Relaxed structures: P-4m2 InGaAs2(100) [zincblende (110)] on P63/mmc MoSe2(0001)

4 cells of InGaAs2(100) on 10 of MoSe2(0001), with [001] along [1-100]; the film is strained by +0.2% and −3.3% in the plane and +1.5% along its normal. The learned potential PET-MAD placed the film on the substrate, for up to three pairs of terminations. DFT then relaxed up to 6 Å on each side of the interface, with the rest of the substrate held and the rest of the film rigid, and the same atoms of each slab alone.

The interface (48 As, 24 Ga, 24 In, 40 Mo and 80 Se atoms), relaxed in r2SCAN+rVV10:
216
Lattice="0 5.733 0 -16.5498 0 0 0 0 64" pbc="T T F"
Se -14.89 0.955 7.148
Se -11.58 0.955 7.148
Se -8.27 0.955 7.148
Se -4.96 0.955 7.148
Se -1.65 0.955 7.148
Se -16.545 3.822 7.148
Se -13.235 3.822 7.148
Se -9.925 3.822 7.148
Se -6.615 3.822 7.148
Se -3.305 3.822 7.148
Mo -16.547 1.91 8.802
Mo -13.237 1.91 8.802
Mo -9.927 1.91 8.802
Mo -6.617 1.91 8.802
Mo -3.307 1.91 8.802
Mo -14.892 4.777 8.802
Mo -11.582 4.777 8.802
Mo -8.272 4.777 8.802
Mo -4.962 4.777 8.802
Mo -1.652 4.777 8.802
Se -14.892 0.954 10.451
Se -11.582 0.954 10.451
Se -8.273 0.954 10.451
Se -4.963 0.954 10.451
Se -1.653 0.954 10.451
Se -16.547 3.821 10.451
Se -13.237 3.821 10.451
Se -9.928 3.821 10.451
Se -6.617 3.821 10.451
Se -3.308 3.821 10.451
Se -13.24 1.911 13.736
Se -9.93 1.911 13.736
Se -6.62 1.911 13.736
Se -3.31 1.911 13.736
Se 0 1.911 13.736
Se -14.895 4.777 13.736
Se -11.585 4.777 13.736
Se -8.275 4.777 13.736
Se -4.965 4.777 13.736
Se -1.655 4.777 13.736
Mo -14.895 0.956 15.395
Mo -11.585 0.956 15.395
Mo -8.275 0.956 15.395
Mo -4.965 0.956 15.395
Mo -1.655 0.956 15.395
Mo -13.24 3.822 15.395
Mo -9.93 3.822 15.395
Mo -6.62 3.822 15.395
Mo -3.31 3.822 15.395
Mo 0 3.822 15.395
Se -13.24 1.911 17.055
Se -9.93 1.911 17.055
Se -6.62 1.911 17.055
Se -3.31 1.911 17.055
Se 0 1.911 17.055
Se -14.895 4.777 17.055
Se -11.585 4.777 17.055
Se -8.275 4.777 17.055
Se -4.965 4.777 17.055
Se -1.655 4.777 17.055
Se -14.895 0.956 20.299
Se -11.585 0.956 20.299
Se -8.275 0.956 20.299
Se -4.965 0.956 20.299
Se -1.655 0.956 20.299
Se -13.24 3.822 20.299
Se -9.93 3.822 20.299
Se -6.62 3.822 20.299
Se -3.31 3.822 20.299
Se 0 3.822 20.299
Mo -13.24 1.911 21.958
Mo -9.93 1.911 21.958
Mo -6.62 1.911 21.958
Mo -3.31 1.911 21.958
Mo 0 1.911 21.958
Mo -14.895 4.777 21.958
Mo -11.585 4.777 21.958
Mo -8.275 4.777 21.958
Mo -4.965 4.777 21.958
Mo -1.655 4.777 21.958
Se -14.895 0.956 23.617
Se -11.585 0.956 23.617
Se -8.275 0.956 23.617
Se -4.965 0.956 23.617
Se -1.655 0.956 23.617
Se -13.24 3.822 23.617
Se -9.93 3.822 23.617
Se -6.62 3.822 23.617
Se -3.31 3.822 23.617
Se 0 3.822 23.617
Se -13.243 1.915 26.841
Se -9.93 1.91 26.834
Se -6.617 1.914 26.84
Se -3.308 1.921 26.849
Se -0.001 1.922 26.85
Se -14.896 4.777 26.856
Se -11.586 4.763 26.854
Se -8.274 4.761 26.854
Se -4.963 4.776 26.856
Se -1.655 4.784 26.857
Mo -14.894 0.964 28.501
Mo -11.584 0.953 28.488
Mo -8.275 0.952 28.487
Mo -4.965 0.963 28.5
Mo -1.655 0.97 28.507
Mo -13.243 3.815 28.515
Mo -9.93 3.807 28.515
Mo -6.617 3.814 28.515
Mo -3.308 3.825 28.515
Mo -0.001 3.826 28.515
Se -9.929 1.886 30.147
Se -16.544 1.913 30.173
Se -13.229 1.897 30.158
Se -6.631 1.896 30.156
Se -3.316 1.912 30.172
Se -14.898 4.793 30.162
Se -11.588 4.782 30.163
Se -8.272 4.781 30.163
Se -4.961 4.792 30.163
Se -1.655 4.799 30.16
As -14.124 3.252 33.309
As -9.975 3.254 33.327
As -5.822 3.252 33.312
As -1.697 3.252 33.296
In -12.048 4.68 33.834
In -7.899 4.678 33.832
In -16.184 4.685 33.856
In -3.761 4.685 33.854
Ga -14.102 2.224 35.54
Ga -9.971 2.221 35.546
Ga -5.841 2.223 35.541
Ga -1.698 2.227 35.535
As -16.177 0.88 35.564
As -12.04 0.87 35.558
As -7.903 0.868 35.556
As -3.766 0.879 35.564
As -14.109 3.48 37.674
As -9.972 3.479 37.676
As -5.834 3.479 37.674
As -1.697 3.48 37.671
In -16.178 5.054 37.672
In -12.04 5.053 37.67
In -7.903 5.053 37.67
In -3.766 5.053 37.672
As -16.178 0.858 39.765
As -12.041 0.858 39.765
As -7.903 0.858 39.765
As -3.766 0.858 39.765
Ga -14.11 2.185 39.766
Ga -9.972 2.185 39.766
Ga -5.835 2.185 39.766
Ga -1.697 2.185 39.766
As -14.109 3.493 41.861
As -9.972 3.493 41.861
As -5.834 3.493 41.861
As -1.697 3.493 41.861
In -16.178 5.056 41.861
In -12.04 5.056 41.861
In -7.903 5.056 41.861
In -3.766 5.056 41.861
As -16.178 0.858 43.956
As -12.041 0.858 43.956
As -7.903 0.858 43.956
As -3.766 0.858 43.956
Ga -14.11 2.185 43.957
Ga -9.972 2.185 43.957
Ga -5.835 2.185 43.957
Ga -1.697 2.185 43.957
As -14.109 3.493 46.052
As -9.972 3.493 46.052
As -5.834 3.493 46.052
As -1.697 3.493 46.052
In -16.178 5.056 46.051
In -12.04 5.056 46.051
In -7.903 5.056 46.051
In -3.766 5.056 46.051
As -16.178 0.858 48.147
As -12.041 0.858 48.147
As -7.903 0.858 48.147
As -3.766 0.858 48.147
Ga -14.11 2.185 48.147
Ga -9.972 2.185 48.147
Ga -5.835 2.185 48.147
Ga -1.697 2.185 48.147
As -14.109 3.493 50.242
As -9.972 3.493 50.242
As -5.834 3.493 50.242
As -1.697 3.493 50.242
In -16.178 5.056 50.242
In -12.04 5.056 50.242
In -7.903 5.056 50.242
In -3.766 5.056 50.242
Ga -14.109 2.165 52.303
Ga -9.972 2.165 52.303
Ga -5.834 2.165 52.303
Ga -1.697 2.165 52.303
As -16.177 0.822 52.376
As -12.04 0.822 52.376
As -7.902 0.822 52.376
As -3.765 0.822 52.376
As -14.111 3.506 54.37
As -9.974 3.506 54.37
As -5.836 3.506 54.37
As -1.699 3.506 54.37
In -16.178 5.086 54.579
In -12.041 5.086 54.579
In -7.903 5.086 54.579
In -3.766 5.086 54.579
Ga -14.113 1.79 56.084
Ga -9.976 1.79 56.084
Ga -5.838 1.79 56.084
Ga -1.701 1.79 56.084
As -16.182 0.708 56.863
As -12.044 0.708 56.863
As -7.907 0.708 56.863
As -3.77 0.708 56.863

The strained slab of P-4m2 InGaAs2(100) [zincblende (110)] alone (48 As, 24 Ga and 24 In atoms), relaxed in r2SCAN+rVV10:
96
Lattice="0 5.733 0 -16.5498 0 0 0 0 38.4" pbc="T T F"
As -14.116 3.235 7.407
As -9.978 3.234 7.406
As -5.84 3.235 7.406
As -1.704 3.233 7.406
In -16.186 4.63 8.034
In -12.047 4.631 8.035
In -7.91 4.631 8.034
In -3.772 4.631 8.034
Ga -5.835 2.199 9.649
As -16.18 0.857 9.704
As -12.042 0.857 9.705
As -7.903 0.857 9.704
As -3.767 0.858 9.704
Ga -14.111 2.198 9.65
Ga -9.972 2.198 9.65
Ga -1.698 2.199 9.65
As -14.11 3.469 11.794
As -9.971 3.469 11.795
As -5.834 3.469 11.795
As -1.697 3.469 11.795
In -16.179 5.043 11.818
In -12.04 5.043 11.818
In -7.903 5.043 11.818
In -3.765 5.044 11.818
As -16.178 0.855 13.896
As -12.041 0.855 13.896
As -7.903 0.855 13.896
As -3.766 0.855 13.896
Ga -14.11 2.182 13.897
Ga -9.972 2.182 13.897
Ga -5.835 2.182 13.897
Ga -1.697 2.182 13.897
As -14.109 3.49 15.992
As -9.972 3.49 15.992
As -5.834 3.49 15.992
As -1.697 3.49 15.992
In -16.178 5.053 15.992
In -12.04 5.053 15.992
In -7.903 5.053 15.992
In -3.766 5.053 15.992
As -16.178 0.855 18.087
As -12.041 0.855 18.087
As -7.903 0.855 18.087
As -3.766 0.855 18.087
Ga -14.11 2.182 18.088
Ga -9.972 2.182 18.088
Ga -5.835 2.182 18.088
Ga -1.697 2.182 18.088
As -14.109 3.49 20.183
As -9.972 3.49 20.183
As -5.834 3.49 20.183
As -1.697 3.49 20.183
In -16.178 5.053 20.183
In -12.04 5.053 20.183
In -7.903 5.053 20.183
In -3.766 5.053 20.183
As -16.178 0.855 22.278
As -12.041 0.855 22.278
As -7.903 0.855 22.278
As -3.766 0.855 22.278
Ga -14.11 2.182 22.278
Ga -9.972 2.182 22.278
Ga -5.835 2.182 22.278
Ga -1.697 2.182 22.278
As -14.109 3.49 24.373
As -9.972 3.49 24.373
As -5.834 3.49 24.373
As -1.697 3.49 24.373
In -16.178 5.053 24.373
In -12.04 5.053 24.373
In -7.903 5.053 24.373
In -3.766 5.053 24.373
Ga -14.109 2.162 26.434
Ga -9.972 2.162 26.434
Ga -5.834 2.162 26.434
Ga -1.697 2.162 26.434
As -16.177 0.819 26.507
As -12.04 0.819 26.507
As -7.902 0.819 26.507
As -3.765 0.819 26.507
As -14.111 3.503 28.501
As -9.974 3.503 28.501
As -5.836 3.503 28.501
As -1.699 3.503 28.501
In -16.178 5.083 28.71
In -12.041 5.083 28.71
In -7.903 5.083 28.71
In -3.766 5.083 28.71
Ga -14.113 1.787 30.215
Ga -9.976 1.787 30.215
Ga -5.838 1.787 30.215
Ga -1.701 1.787 30.215
As -16.182 0.705 30.994
As -12.044 0.705 30.994
As -7.907 0.705 30.994
As -3.77 0.705 30.994

The interface (48 As, 24 Ga, 24 In, 40 Mo and 80 Se atoms), relaxed in r2SCAN+rVV10:
216
Lattice="0 5.733 0 -16.5498 0 0 0 0 64" pbc="T T F"
Se -14.89 0.955 7.081
Se -11.58 0.955 7.081
Se -8.27 0.955 7.081
Se -4.96 0.955 7.081
Se -1.65 0.955 7.081
Se -16.545 3.822 7.081
Se -13.235 3.822 7.081
Se -9.925 3.822 7.081
Se -6.615 3.822 7.081
Se -3.305 3.822 7.081
Mo -16.547 1.91 8.735
Mo -13.237 1.91 8.735
Mo -9.927 1.91 8.735
Mo -6.617 1.91 8.735
Mo -3.307 1.91 8.735
Mo -14.892 4.777 8.735
Mo -11.582 4.777 8.735
Mo -8.272 4.777 8.735
Mo -4.962 4.777 8.735
Mo -1.652 4.777 8.735
Se -14.892 0.954 10.384
Se -11.582 0.954 10.384
Se -8.273 0.954 10.384
Se -4.963 0.954 10.384
Se -1.653 0.954 10.384
Se -16.547 3.821 10.384
Se -13.237 3.821 10.384
Se -9.928 3.821 10.384
Se -6.617 3.821 10.384
Se -3.308 3.821 10.384
Se -13.24 1.911 13.669
Se -9.93 1.911 13.669
Se -6.62 1.911 13.669
Se -3.31 1.911 13.669
Se 0 1.911 13.669
Se -14.895 4.777 13.669
Se -11.585 4.777 13.669
Se -8.275 4.777 13.669
Se -4.965 4.777 13.669
Se -1.655 4.777 13.669
Mo -14.895 0.956 15.328
Mo -11.585 0.956 15.328
Mo -8.275 0.956 15.328
Mo -4.965 0.956 15.328
Mo -1.655 0.956 15.328
Mo -13.24 3.822 15.328
Mo -9.93 3.822 15.328
Mo -6.62 3.822 15.328
Mo -3.31 3.822 15.328
Mo 0 3.822 15.328
Se -13.24 1.911 16.988
Se -9.93 1.911 16.988
Se -6.62 1.911 16.988
Se -3.31 1.911 16.988
Se 0 1.911 16.988
Se -14.895 4.777 16.988
Se -11.585 4.777 16.988
Se -8.275 4.777 16.988
Se -4.965 4.777 16.988
Se -1.655 4.777 16.988
Se -14.895 0.956 20.232
Se -11.585 0.956 20.232
Se -8.275 0.956 20.232
Se -4.965 0.956 20.232
Se -1.655 0.956 20.232
Se -13.24 3.822 20.232
Se -9.93 3.822 20.232
Se -6.62 3.822 20.232
Se -3.31 3.822 20.232
Se 0 3.822 20.232
Mo -13.24 1.911 21.891
Mo -9.93 1.911 21.891
Mo -6.62 1.911 21.891
Mo -3.31 1.911 21.891
Mo 0 1.911 21.891
Mo -14.895 4.777 21.891
Mo -11.585 4.777 21.891
Mo -8.275 4.777 21.891
Mo -4.965 4.777 21.891
Mo -1.655 4.777 21.891
Se -14.895 0.956 23.55
Se -11.585 0.956 23.55
Se -8.275 0.956 23.55
Se -4.965 0.956 23.55
Se -1.655 0.956 23.55
Se -13.24 3.822 23.55
Se -9.93 3.822 23.55
Se -6.62 3.822 23.55
Se -3.31 3.822 23.55
Se 0 3.822 23.55
Se -13.243 1.911 26.814
Se -9.935 1.902 26.8
Se -6.62 1.897 26.793
Se -3.307 1.903 26.803
Se 0.001 1.912 26.815
Se -14.896 4.776 26.822
Se -11.589 4.767 26.816
Se -8.277 4.753 26.807
Se -4.963 4.754 26.808
Se -1.653 4.769 26.817
Mo -8.275 0.939 28.447
Mo -4.966 0.94 28.449
Mo -14.896 0.96 28.474
Mo -11.585 0.951 28.463
Mo -1.657 0.954 28.466
Mo -13.241 3.816 28.479
Mo -9.932 3.805 28.471
Mo -6.621 3.799 28.467
Mo -3.31 3.807 28.472
Mo 0 3.817 28.48
Se -13.232 1.903 30.135
Se -9.918 1.887 30.115
Se -6.622 1.879 30.105
Se -3.324 1.89 30.119
Se -0.007 1.904 30.137
Se -14.895 4.787 30.127
Se -11.584 4.778 30.125
Se -8.275 4.766 30.122
Se -4.966 4.767 30.122
Se -1.657 4.78 30.126
As -14.829 3.269 33.327
As -10.698 3.282 33.337
As -6.551 3.291 33.342
As -2.408 3.278 33.332
Ga -12.766 4.359 34.109
Ga -8.626 4.361 34.108
Ga -4.477 4.36 34.108
Ga -0.342 4.357 34.108
In -14.827 1.917 35.614
In -10.69 1.917 35.613
In -6.551 1.917 35.611
In -2.413 1.917 35.612
As -12.76 0.343 35.824
As -8.622 0.345 35.824
As -4.481 0.344 35.824
As -0.344 0.341 35.823
As -14.826 3.39 37.808
As -10.689 3.39 37.808
As -6.551 3.389 37.807
As -2.413 3.389 37.807
Ga -12.757 4.728 37.891
Ga -8.619 4.728 37.89
Ga -4.482 4.728 37.89
Ga -0.345 4.728 37.891
As -12.757 0.322 39.947
As -8.619 0.322 39.947
As -4.482 0.322 39.947
As -0.344 0.322 39.947
In -14.826 1.886 39.946
In -10.688 1.886 39.946
In -6.551 1.886 39.946
In -2.413 1.886 39.946
As -14.826 3.421 42.042
As -10.688 3.421 42.042
As -6.551 3.421 42.042
As -2.413 3.421 42.042
Ga -12.758 4.748 42.042
Ga -8.62 4.748 42.042
Ga -4.483 4.748 42.042
Ga -0.345 4.748 42.042
As -12.757 0.322 44.137
As -8.619 0.322 44.137
As -4.482 0.322 44.137
As -0.344 0.322 44.137
In -14.826 1.886 44.137
In -10.688 1.886 44.137
In -6.551 1.886 44.137
In -2.413 1.886 44.137
As -14.826 3.421 46.232
As -10.688 3.421 46.232
As -6.551 3.421 46.232
As -2.413 3.421 46.232
Ga -12.758 4.748 46.233
Ga -8.62 4.748 46.233
Ga -4.483 4.748 46.233
Ga -0.345 4.748 46.233
As -12.757 0.322 48.328
As -8.619 0.322 48.328
As -4.482 0.322 48.328
As -0.344 0.322 48.328
In -14.826 1.886 48.328
In -10.688 1.886 48.328
In -6.551 1.886 48.328
In -2.413 1.886 48.328
As -14.826 3.421 50.423
As -10.688 3.421 50.423
As -6.551 3.421 50.423
As -2.413 3.421 50.423
Ga -12.758 4.748 50.424
Ga -8.62 4.748 50.424
Ga -4.483 4.748 50.424
Ga -0.345 4.748 50.424
As -12.757 0.302 52.526
As -8.62 0.302 52.526
As -4.482 0.302 52.526
As -0.345 0.302 52.526
In -14.826 1.876 52.501
In -10.688 1.876 52.501
In -6.551 1.876 52.501
In -2.413 1.876 52.501
As -14.827 3.423 54.615
As -10.689 3.423 54.615
As -6.552 3.423 54.615
As -2.414 3.423 54.615
Ga -12.758 4.764 54.67
Ga -8.62 4.764 54.67
Ga -4.483 4.764 54.67
Ga -0.345 4.764 54.67
In -14.832 1.463 56.286
In -10.695 1.463 56.286
In -6.558 1.463 56.286
In -2.42 1.463 56.286
As -12.764 0.066 56.914
As -8.626 0.066 56.914
As -4.489 0.066 56.914
As -0.351 0.066 56.914

The strained slab of P-4m2 InGaAs2(100) [zincblende (110)] alone (48 As, 24 Ga and 24 In atoms), relaxed in r2SCAN+rVV10:
96
Lattice="0 5.733 0 -16.5498 0 0 0 0 38.4" pbc="T T F"
As -14.825 3.267 7.408
As -10.688 3.265 7.406
As -6.552 3.265 7.407
As -2.414 3.267 7.408
Ga -12.756 4.336 8.2
Ga -8.62 4.335 8.2
Ga -4.484 4.336 8.2
Ga -0.344 4.336 8.2
In -14.825 1.905 9.687
In -10.688 1.904 9.686
In -6.551 1.904 9.686
In -2.413 1.905 9.687
As -12.756 0.331 9.905
As -8.619 0.33 9.905
As -4.482 0.331 9.905
As -0.344 0.331 9.905
As -14.825 3.378 11.884
As -10.687 3.377 11.883
As -6.55 3.378 11.883
As -2.413 3.378 11.884
Ga -12.756 4.718 11.972
Ga -8.619 4.718 11.972
Ga -4.481 4.718 11.972
Ga -0.344 4.718 11.972
As -12.756 0.313 14.027
As -8.619 0.313 14.027
As -4.481 0.313 14.027
As -0.344 0.313 14.027
In -14.825 1.876 14.026
In -10.687 1.876 14.026
In -6.55 1.876 14.026
In -2.412 1.876 14.026
As -14.825 3.412 16.122
As -10.688 3.412 16.122
As -6.55 3.412 16.122
As -2.413 3.412 16.122
Ga -12.757 4.738 16.122
Ga -8.619 4.738 16.122
Ga -4.482 4.738 16.122
Ga -0.344 4.738 16.122
As -12.756 0.313 18.217
As -8.619 0.313 18.217
As -4.481 0.313 18.217
As -0.344 0.313 18.217
In -14.825 1.876 18.217
In -10.687 1.876 18.217
In -6.55 1.876 18.217
In -2.412 1.876 18.217
As -14.825 3.412 20.312
As -10.688 3.412 20.312
As -6.55 3.412 20.312
As -2.413 3.412 20.312
Ga -12.757 4.738 20.313
Ga -8.619 4.738 20.313
Ga -4.482 4.738 20.313
Ga -0.344 4.738 20.313
As -12.756 0.313 22.408
As -8.619 0.313 22.408
As -4.481 0.313 22.408
As -0.344 0.313 22.408
In -14.825 1.876 22.408
In -10.687 1.876 22.408
In -6.55 1.876 22.408
In -2.412 1.876 22.408
As -14.825 3.412 24.503
As -10.688 3.412 24.503
As -6.55 3.412 24.503
As -2.413 3.412 24.503
Ga -12.757 4.738 24.503
Ga -8.619 4.738 24.503
Ga -4.482 4.738 24.503
Ga -0.344 4.738 24.503
As -12.756 0.293 26.605
As -8.619 0.293 26.605
As -4.481 0.293 26.605
As -0.344 0.293 26.605
In -14.825 1.867 26.581
In -10.687 1.867 26.581
In -6.55 1.867 26.581
In -2.412 1.867 26.581
As -14.826 3.413 28.695
As -10.688 3.413 28.695
As -6.551 3.413 28.695
As -2.414 3.413 28.695
Ga -12.757 4.755 28.75
Ga -8.619 4.755 28.75
Ga -4.482 4.755 28.75
Ga -0.344 4.755 28.75
In -14.832 1.454 30.365
In -10.694 1.454 30.365
In -6.557 1.454 30.365
In -2.419 1.454 30.365
As -12.763 0.057 30.994
As -8.625 0.057 30.994
As -4.488 0.057 30.994
As -0.35 0.057 30.994
